Relaxed structures: amorphous As23S77

A learned potential made each cell by melting and quenching, and DFT then relaxed it at 0 K.

A cell of the glass, with its volume free (As22S75), relaxed in r2SCAN+rVV10:
97
Lattice="13.6544 0 0 0 13.6544 0 0 0 13.6544" pbc="T T T"
S 9.504 12.019 0.331
S 0.496 6.114 0.454
As 8.555 8.569 0.473
S 4.223 12.512 0.763
S 7.183 5.334 0.989
As 13.517 10.867 0.966
S 10.128 3.376 1.072
S 2.399 8.756 1.224
S 6.491 9.285 1.157
As 10.296 0.119 1.496
S 12.107 3.665 1.582
S 3.086 2.008 1.744
As 3.023 4.215 2.193
S 8.223 0.387 2.395
S 12.223 10.922 2.831
As 3.431 9.897 2.929
S 7.155 9.985 2.981
S 10.801 6.435 3.176
S 2.062 11.635 3.338
S 13.493 0.721 3.447
S 1.273 4.098 3.635
S 4.823 4.131 3.601
S 3.222 1.292 3.654
S 9.91 8.103 3.862
S 4.809 6.174 3.961
S 9.82 4.812 4.069
As 6.996 6.707 4.14
S 0.628 8.645 4.257
As 0.193 10.903 4.425
As 8.835 0.02 4.53
S 6.311 8.861 4.485
As 1.315 2.051 4.629
S 2.624 8.567 4.58
S 10.585 1.513 4.726
S 12.249 0.339 5.028
S 7.286 1.563 5.104
S 11.159 8.636 5.528
S 10.67 10.521 5.814
S 10.252 4.819 6.036
S 12.11 3.868 6.202
S 5.46 11.468 6.268
S 7.285 6.364 6.443
S 6.635 4.46 6.732
As 4.792 13.649 6.652
S 6.774 1.038 7.009
S 3.525 2.912 7.039
S 13.321 5.312 7.008
S 3.913 6.44 7.13
S 2.41 10.632 7.242
S 9.097 10.494 7.351
S 4.392 10.37 7.627
S 10.093 0.091 7.706
S 1.329 0.402 7.754
As 4.747 4.558 8.095
S 13.164 11.378 8.148
S 2.341 6.859 8.348
S 13.139 9.34 8.445
S 9.592 8.941 8.498
As 2.947 1.618 8.855
As 11.068 1.77 8.874
As 1.615 12.059 8.865
S 4.524 13.62 8.886
S 13.155 5.208 9.034
S 9.075 2.812 9.345
As 9.653 6.075 9.26
S 6.557 8.103 9.438
S 1 3.832 9.563
As 10.115 12.423 9.57
S 6.948 11.353 9.724
As 11.365 9.337 9.944
S 7.464 6.438 10.084
S 2.944 7.841 10.052
S 8.061 12.839 10.546
S 11.118 7.201 10.648
S 11.25 0.369 10.677
S 9.687 4.26 10.656
S 0.158 2.469 10.835
As 6.613 9.615 11.239
As 3 6.072 11.489
S 6.022 3.718 11.625
S 4.992 2.007 11.939
S 8.712 9.401 12
S 2.22 10.93 12.309
S 1.053 7 12.353
As 11.225 11.601 12.556
S 0.75 2.996 12.72
S 4.719 6.808 12.797
S 5.874 12.775 13.141
S 3.359 9.596 13.245
S 6.345 1.054 13.279
As 12.777 4.522 13.252
S 8.283 6.422 13.327
S 12.081 9.63 13.325
S 2.583 12.842 13.346
S 10.033 1.745 13.525
As 5.267 4.754 13.539
S 12.859 12.809 13.545

A cell of the glass, with its volume free (As24S79), relaxed in r2SCAN+rVV10:
103
Lattice="14.0311 0 0 0 14.0311 0 0 0 14.0311" pbc="T T T"
S 9.295 3.533 0.1
S 13.097 5.307 0.113
S 7.554 5.982 0.135
S 10.998 2.511 0.476
S 4.438 6.701 0.567
S 2.032 13.447 0.733
As 8.699 11.017 0.843
S 5.954 0.413 0.988
S 14.018 10.773 0.966
S 8.604 8.877 1.46
S 10.807 11.362 1.613
S 0.256 12.721 1.559
S 2.763 9.269 1.658
S 5.073 3.658 1.897
S 1.349 2.98 2.032
S 10.484 6.003 2.203
As 6.789 2.1 2.269
As 11.582 3.042 2.727
S 2.272 4.586 2.885
S 0.866 6.191 2.864
S 9.786 4.369 3.172
S 12.689 8.19 3.22
As 2.616 7.682 3.288
S 10.77 1.101 3.536
S 0.727 1.719 3.51
S 6.315 7.4 3.797
S 2.663 1.064 4.18
S 5.666 1.503 4.16
As 13.632 9.988 4.2
As 2.633 12.443 4.17
S 8.144 7.083 4.715
S 1.79 9.249 4.666
S 9.086 8.883 4.913
S 5.409 8.739 5.034
As 12.204 7.367 5.308
S 0.778 12.59 5.414
S 8.506 13.604 5.443
As 11.104 1.704 5.736
S 12.473 3.275 5.73
S 0.083 6.165 5.829
S 7.957 3.163 5.865
S 3.918 12.26 5.948
As 6.899 1.148 5.996
S 2.725 1.429 6.101
S 12.734 9.386 6.202
S 3.2 6.506 6.282
S 3.18 4.471 6.367
S 11.981 13.769 6.849
As 5.235 7.374 6.868
S 8.825 9.396 6.909
S 7.434 10.894 7.104
S 8.496 12.647 7.263
As 2.084 12.891 7.285
As 9.305 3.091 7.703
S 13.61 0.395 7.782
S 13.606 6.241 7.827
S 9.343 5.446 7.868
S 4.274 9.159 7.899
S 1.236 10.809 8.016
S 2.693 3.942 8.317
As 4.831 3.158 8.568
S 0.95 7.445 8.793
S 11.192 11.359 9.017
S 7.728 2.083 9.072
S 5.983 5.031 9.199
S 4.726 12.221 9.388
S 12.772 3.139 9.459
S 10.745 0.583 9.752
S 9.493 5.941 9.832
S 4.243 8.719 9.899
As 13.081 0.952 10.01
S 1.475 10.646 10.009
S 1.668 1.227 10.201
S 12.251 10.191 10.282
As 5.761 10.368 10.355
S 10.465 12.766 10.428
S 11.444 6.056 10.461
As 1.143 5.902 10.556
S 4.71 2.466 10.738
S 8.137 2.837 10.905
S 13.823 11.409 10.919
S 7.265 13.252 10.863
As 11.719 3.925 11.297
As 6.186 4.118 11.261
As 5.054 13.08 11.471
S 1.906 13.794 11.511
S 3.309 5.782 11.563
S 0.135 7.627 11.647
S 8.811 8.597 12.23
S 4.993 10.989 12.405
S 13.669 4.25 12.523
S 8.853 10.602 12.54
S 8.168 13.764 12.65
S 6.875 1.185 13.336
S 1.655 0.8 13.352
As 2.96 5.175 13.719
S 11.855 8.527 13.713
As 7.214 8.17 13.832
As 12.036 10.798 13.819
As 13.926 7.511 13.881
S 4.383 3.325 13.987
As 9.822 5.759 14.014
S 3.266 8.26 13.955

A cell of the glass, with its volume free (As22S75), relaxed in r2SCAN+rVV10:
97
Lattice="13.7148 0 0 0 13.7148 0 0 0 13.7148" pbc="T T T"
S 11.089 0.377 0.03
S 5.61 1.785 0.055
S 2.191 1.98 0.155
S 4.032 8.998 0.247
S 8.267 3.789 0.506
S 12.208 10.1 0.753
S 9.339 0.753 1.027
As 5.379 7.272 0.989
S 13.545 5.891 1.153
S 13.641 3.846 1.261
As 0.561 10.976 1.536
As 6.357 3.339 1.622
S 12.325 0.431 1.662
As 10.031 7.476 1.728
S 8.94 9.433 2.13
S 9.285 12.692 2.071
As 9.636 4.276 2.2
S 3.687 12.5 2.184
S 3.888 6.225 2.346
S 1.408 9.031 2.399
S 4.369 0.657 2.75
S 8.687 6.175 2.989
S 7.315 1.86 3.108
As 11.282 12.702 3.156
As 0.94 3.788 3.308
S 0.951 1.533 3.537
S 8.562 3.195 3.963
S 3.835 11.71 4.064
As 4.785 7.188 4.23
S 12.435 7.343 4.159
S 8.979 9.497 4.208
S 12.63 4.218 4.357
S 1.277 9.439 4.373
As 6.966 10.55 4.413
As 3.007 1.254 4.474
S 11.065 0.653 4.688
S 12.965 9.1 4.91
S 2.383 12.797 5.002
S 6.151 5.593 5.096
S 7.768 12.552 5.188
S 13.022 5.794 5.529
S 3.157 6.586 5.697
As 11.564 12.987 6.413
S 6.391 9.69 6.472
As 4.561 5.063 6.638
S 5.539 0.912 6.748
S 1.127 3.144 6.862
S 5.163 11.218 7.011
S 13.554 0.064 7.124
S 11.411 2.953 7.148
As 10.557 7.546 7.15
As 6.824 12.799 7.218
S 9.977 9.804 7.585
S 8.291 5.126 7.871
S 8.495 7.192 8.042
As 13.27 2.077 8.145
S 1.448 4.766 8.089
S 10.121 13.528 8.069
As 9.77 2.042 8.374
S 5.149 6.251 8.55
S 1.929 10.499 8.518
S 2.81 0.409 8.595
S 4.707 1.142 8.62
S 12.088 7.219 8.747
S 11.491 10.438 8.78
S 3.279 9.01 8.931
S 2.522 4.061 9.673
S 7.783 4.616 9.749
S 5.639 4.661 9.684
As 2.687 12.187 9.857
S 7.628 11.47 10.051
As 11.256 8.73 10.258
S 10.864 2.076 10.422
S 11.292 4.094 10.459
S 0.6 12.807 10.486
S 2.937 8.3 10.829
As 0.991 3.74 11.333
S 8.289 9.978 11.28
S 7.689 0.722 11.375
S 13.148 9.293 11.38
As 6.238 12.688 11.443
S 0.456 5.989 11.665
S 6.208 7.492 11.83
S 6.327 2.178 11.905
As 4.731 9.277 11.852
S 11.107 4.459 12.531
S 12.142 10.697 12.54
S 11.062 6.504 12.585
S 2.791 3.517 12.678
As 0.81 13.021 12.709
S 5.176 6.036 12.819
S 8.784 11.082 12.912
S 2.871 0.247 13.008
S 9.254 7.22 13.28
S 1.599 10.945 13.261
S 6.863 11.679 13.384
S 1.234 6.465 13.483

A cell of the glass, with its volume free (As24S79), relaxed in r2SCAN+rVV10:
103
Lattice="13.9759 0 0 0 13.9759 0 0 0 13.9759" pbc="T T T"
S 13.271 2.681 0.307
S 0.917 11.384 0.41
S 6.823 9.921 0.565
S 4.149 3.585 0.709
S 2.29 0.673 0.793
S 11.899 13.816 0.931
S 1.498 9.498 0.98
S 1.222 5.62 1.317
S 10.412 8.666 1.375
As 4.78 10.466 1.397
S 10.658 4.617 1.588
As 4.252 1.546 1.687
S 13.409 6.44 1.796
S 11.952 9.919 1.784
As 2.242 12.659 1.822
S 8.235 1.874 1.916
As 12.306 1.717 2.117
S 4.269 6.875 2.177
S 9.089 11.932 2.191
S 7.454 3.626 2.563
S 12.385 4.828 2.704
As 7.58 10.324 2.672
S 2.577 5.962 2.894
S 4.521 8.746 2.978
S 5.762 11.679 3.057
S 0.31 12.956 3.114
S 8.362 6.797 3.293
As 10.928 11.281 3.335
As 9.306 4.713 3.426
As 10.457 7.717 3.428
S 0.072 0.922 3.52
S 3.443 2.51 3.588
S 0.503 9.218 4.509
S 3.028 0.759 4.566
S 10.134 9.63 4.657
S 8.252 0.133 5.041
S 0.668 3.975 5.273
S 13.952 5.89 5.38
S 11.506 13.736 5.374
S 4.768 0.078 5.459
S 2.886 10.87 5.516
S 2.131 8.96 5.703
S 13.444 10.548 5.676
S 7.991 1.952 5.967
S 6.231 8.598 6.122
S 9.672 13.052 6.066
S 12.064 5.968 6.178
As 1.101 12.088 6.227
S 7.393 10.248 6.446
As 4.91 2.015 6.677
S 5.564 5.484 6.657
S 12.361 0.762 6.937
S 1.968 3.818 6.888
As 7.415 6.773 6.943
S 11.513 2.61 7.091
As 1.608 1.687 7.633
S 6.909 1.607 7.673
S 6.313 11.395 7.814
S 13.705 7.842 8.322
S 9.959 2.329 8.418
As 12.582 5.888 8.415
S 0.846 11.333 8.368
S 3.705 1.602 8.535
As 5.43 5.192 8.938
S 10.486 6.571 8.972
S 11.493 10.778 9.039
S 7.164 6.66 9.211
S 3.632 6.503 9.313
As 5.878 9.697 9.276
S 0.49 2.153 9.546
S 1.588 12.877 9.482
As 9.541 11.62 9.649
S 3.828 10.501 9.918
As 13.642 0.052 9.996
S 10.775 2.022 10.271
As 0.654 7.907 10.375
S 8.812 9.634 10.43
S 5.928 13.575 10.399
As 9.722 5.055 10.503
S 11.623 3.821 10.813
S 0.686 5.704 10.935
S 7.532 0.704 11.017
As 12.807 10.578 10.969
S 6.99 10.195 11.198
S 3.303 3.609 11.313
As 2.929 5.842 11.422
S 12.769 8.421 11.603
S 10.313 12.61 11.623
S 4.51 0.203 11.731
S 4.018 10.765 11.924
S 0.137 0.023 12.213
S 5.778 5.456 12.267
S 10.099 6.034 12.53
S 11.241 11.067 12.528
As 5.134 3.281 12.638
S 4.038 8.901 12.816
S 8.439 7.188 12.858
As 12.278 1.082 13.024
As 7.69 13.933 13.202
S 2.065 8.515 13.262
S 5.441 13.512 13.459
S 8.273 2.115 13.795
S 7.015 6.106 13.814

A cell of the glass, with its volume free (As22S75), relaxed in r2SCAN+rVV10:
97
Lattice="13.6695 0 0 0 13.6695 0 0 0 13.6695" pbc="T T T"
As 7.928 11.945 0.007
As 9.602 3.25 0.296
S 10.441 1.167 0.401
As 12.643 1.603 0.648
S 2.169 10.319 0.597
S 5.834 11.312 0.67
S 13.38 6.699 0.764
S 8.966 10.13 0.968
As 2.452 12.484 1.274
S 1.745 2.642 1.438
S 5.233 2.647 1.627
As 6.105 0.612 2.132
S 10.736 4.036 2.115
S 4.605 5.985 2.064
S 13.431 8.144 2.231
S 1.104 4.219 2.415
S 10.022 7.283 2.49
S 0.636 12.224 2.585
S 8.171 1.213 2.829
S 9.443 5.361 2.955
S 3.152 7.026 2.964
As 4.135 9.082 3.021
As 4.085 2.647 3.595
S 6.178 6.171 3.556
S 10.268 12.252 3.635
As 11.965 7.176 3.679
S 6.278 8.184 3.795
S 4.915 0.6 4.077
S 0.076 3.462 4.094
S 6.83 11.245 4.074
As 8.967 10.416 4.214
S 1.479 12.587 4.443
S 3.235 11.598 4.62
S 2.94 9.539 4.874
S 5.755 3.449 5.031
S 12.194 8.985 5.042
As 8.227 0.947 5.073
S 10.308 13.577 5.152
S 8.932 3.196 5.297
S 0.151 4.963 5.436
S 5.397 5.406 5.372
S 10.774 3.459 5.964
As 6.627 10.602 6.39
As 2.133 4.478 6.534
S 8.909 10.571 6.486
S 0.138 1.288 6.669
S 12.367 7.817 6.756
S 3.497 1.234 6.924
S 2.361 6.606 7.112
S 6.007 12.684 7.069
S 0.949 10.374 7.168
S 1.843 0.307 7.55
As 9.129 7.037 7.471
S 12.431 0.614 7.913
S 6.92 7.521 7.989
S 10.609 4.039 8.055
As 2.486 11.289 8.238
S 4.779 4.541 8.294
S 8.814 4.877 8.277
As 11.556 9.312 8.269
S 8.992 0.154 8.36
S 3.81 9.328 8.474
S 6.361 1.917 8.626
S 1.354 3.635 8.603
S 7.11 9.413 8.838
As 4.126 2.231 8.991
As 3.498 6.198 9.04
As 6.827 13.38 9.075
S 10.123 7.85 9.299
S 12.652 1.657 9.768
S 5.314 9.569 9.816
S 1.637 5.123 9.932
S 13.02 8.988 9.968
S 9.435 1.285 10.051
S 4.041 0.04 10.402
S 13.303 11 10.379
S 1.591 11.374 10.491
S 11.229 0.554 10.695
As 6.419 3.455 11.534
S 8.062 11.012 11.627
S 10.079 11.287 11.626
S 4.169 3.242 11.698
S 2.804 8.136 11.793
S 5.609 6.458 11.91
S 10.934 3.896 12.243
As 4.417 1.01 12.328
S 6.715 1.433 12.578
As 3.664 10.168 12.564
S 12.764 7.617 12.699
S 3.594 6.573 12.757
S 10.743 7.919 12.797
S 12.81 3.465 12.929
S 6.621 5.209 13.122
S 13.206 13.385 13.111
S 1.554 13.606 13.151
As 10.893 10.084 13.467
S 5.542 9.383 13.629

A cell of the glass, with its volume free (As24S79), relaxed in r2SCAN+rVV10:
103
Lattice="14.1184 0 0 0 14.1184 0 0 0 14.1184" pbc="T T T"
S 1.964 2.947 0.225
S 6.306 0.76 0.379
As 13.272 1.25 0.475
S 5.251 5.861 0.547
S 0.833 11.732 0.477
S 12.345 4.444 0.758
S 10.332 4.55 1.244
S 7.513 2.062 1.37
S 7.369 9.096 1.528
S 3.741 9.876 1.652
S 6.72 5.286 1.915
S 0.553 8.618 1.951
S 8.193 12.233 2.079
As 3.066 2.381 2.19
S 6.749 10.807 2.349
S 6.346 3.384 2.496
S 13.754 6.918 2.625
S 11.43 10.906 2.621
S 3.208 13.35 2.573
As 2.675 8.188 2.745
As 1.505 11.808 2.695
S 10.08 3.529 2.996
S 2.867 4.491 3.036
S 8.958 8.506 2.975
S 1.281 1.676 3.4
S 13.818 13.062 3.436
As 0.747 3.864 3.686
As 9.693 11.782 3.793
S 12.804 11.403 4.083
As 12.269 7.616 4.228
S 10.033 4.963 4.459
S 8.674 9.783 4.47
S 7.495 0.692 4.555
S 5.323 7.031 4.582
S 2.873 9.53 4.597
S 3.388 13.511 4.616
S 11.99 5.413 4.838
S 5.005 12.343 5.204
S 12.137 1.867 5.352
S 14.04 8.027 5.615
S 8.505 1.999 5.765
As 4.583 5.27 5.839
S 0.82 4.012 5.968
As 4.081 8.288 6.019
As 6.281 13.929 6.287
As 10.372 0.764 6.352
S 2.736 6.466 6.358
S 8.331 7.066 6.403
S 7.942 12.485 6.743
As 1.709 2.045 6.751
S 13.664 9.53 6.933
S 7.598 5.333 7.248
As 12.551 2.94 7.308
S 9.954 9.799 7.475
S 12.186 6.733 7.693
S 5.686 5.736 7.824
S 6.498 9.57 7.934
S 2.366 13.15 7.909
S 3.301 3.004 8.183
S 0.092 1.608 8.25
S 10.708 1.907 8.274
As 8.405 8.316 8.282
As 3.783 11.416 8.26
S 10.68 5.872 8.737
As 7.376 11.495 8.742
As 12.912 8.548 8.893
S 12.305 13.145 9.135
S 11.064 9.86 9.173
S 5.489 12.628 9.208
S 13.726 11.72 9.593
As 1.523 12.883 10.04
S 2.761 2.486 10.07
S 1.478 7.376 10.057
S 11.58 4.672 10.163
S 2.633 10.911 10.181
S 3.406 6.725 10.334
S 10.794 12.935 10.489
S 1.439 3.873 10.809
S 8.22 4.923 11.072
S 12.463 5.979 11.443
As 7.903 1.539 11.491
S 6.273 5.458 11.452
S 9.498 7.935 11.735
As 11.131 0.648 11.801
As 2.962 5.152 11.92
S 1.124 8.084 11.92
S 8.369 11.181 12
S 6.719 10.013 12.09
S 8.756 3.461 12.384
As 11.079 9.42 12.391
S 5.897 1.446 12.613
S 9.155 0.34 12.926
As 10.692 6.399 12.888
S 1.389 6.355 13.076
S 6.189 6.741 13.085
S 5.348 11.269 13.089
S 12.408 13.688 13.319
S 12.561 3.059 13.385
S 2.466 11.921 13.418
As 3.602 9.886 13.48
S 9.7 10.847 13.54
S 1.269 1.159 13.672
S 11.732 8.016 14.077
